Relaxed structures from a DFT study of the aqueous cleavage of the Ge-H bond of Ge(GeH3)F2-H (a cluster model of germanium) by HF; 3 further explicit waters

They can include metastable forms and fragments. Learned potentials proposed many of the starting structures.

The reactants' complex (3 F, 2 Ge, 11 H and 3 O atoms, singlet), relaxed in B3LYP-D4 in a continuum of water:
19
pbc="F F F"
F -0.906 -0.491 2.461
Ge 0.717 0.302 2.423
F 0.215 1.886 1.722
Ge 2.137 -0.877 0.816
H 0.981 0.632 3.897
F -0.787 -1.852 -1.643
O -2.109 -0.626 -0.052
O -1.22 1.816 -0.727
O 0.245 0.518 -2.697
H 1.98 -0.15 -0.521
H 3.569 -0.797 1.357
H 1.621 -2.319 0.765
H -1.773 -0.744 0.858
H -1.356 -1.361 -0.932
H -1.877 0.321 -0.277
H -0.633 1.98 0.034
H -0.635 1.472 -1.443
H -0.108 0.67 -3.587
H -0.059 -0.38 -2.453

The products' complex (3 F, 2 Ge, 11 H and 3 O atoms, singlet), relaxed in B3LYP-D4 in a continuum of water:
19
pbc="F F F"
F 1.873 1.122 -2.041
Ge 1.074 0.711 -0.446
F -0.194 1.954 -0.726
Ge 0.69 -1.692 -0.722
H 3.91 -1.142 0.105
F 2.352 1.558 0.457
O -2.833 1.009 -0.79
O -2.247 -0.379 1.489
O 0.208 0.581 1.563
H -0.815 -1.827 -0.976
H 1.127 -2.358 0.585
H 1.534 -2.116 -1.927
H 0.17 1.429 2.035
H -2.566 0.062 0.662
H -1.97 1.463 -0.848
H -2.229 -1.326 1.283
H 4.127 -0.975 -0.605
H -0.729 0.207 1.576
H -3.484 1.718 -0.674

An intermediate (3 F, 2 Ge, 11 H and 3 O atoms, singlet), relaxed in B3LYP-D4 in a continuum of water:
19
pbc="F F F"
F -0.844 2.015 1.4
Ge 0.64 1.101 1.943
F 1.566 2.742 2.012
Ge 1.95 0.174 0.111
H 0.632 0.924 3.464
F -0.589 -0.542 1.889
O -1.853 1.362 -1.051
O -1.697 -1.074 -0.245
O -0.16 -2.564 -1.708
H 3.378 0.743 0.171
H 1.986 -1.36 0.21
H 1.277 0.594 -1.207
H -1.227 -0.909 0.663
H -1.205 1.575 -1.742
H -1.485 1.751 -0.227
H -1.777 -0.145 -0.669
H -1.085 -1.642 -0.829
H 0.771 -2.347 -1.531
H -0.279 -2.397 -2.657

An intermediate (3 F, 2 Ge, 11 H and 3 O atoms, singlet), relaxed in B3LYP-D4 in a continuum of water:
19
pbc="F F F"
F -1.397 1.484 0.162
Ge -0.762 1.118 -1.499
F -0.111 2.833 -1.696
Ge 1.352 -0.096 -1.503
H -1.925 1.221 -2.487
F -0.982 -2.282 1.086
O -1.837 -0.967 -1.114
O 0.959 -1.269 2.062
O 0.406 1.328 2.233
H 1.117 -1.579 -1.196
H 2.245 0.563 -0.442
H 1.958 0.088 -2.904
H -0.136 -1.845 1.499
H 1.718 -1.378 1.466
H -1.54 -1.447 -0.306
H 0.806 -0.281 2.128
H -2.795 -0.85 -1.007
H 1.164 1.89 2.008
H -0.238 1.47 1.509
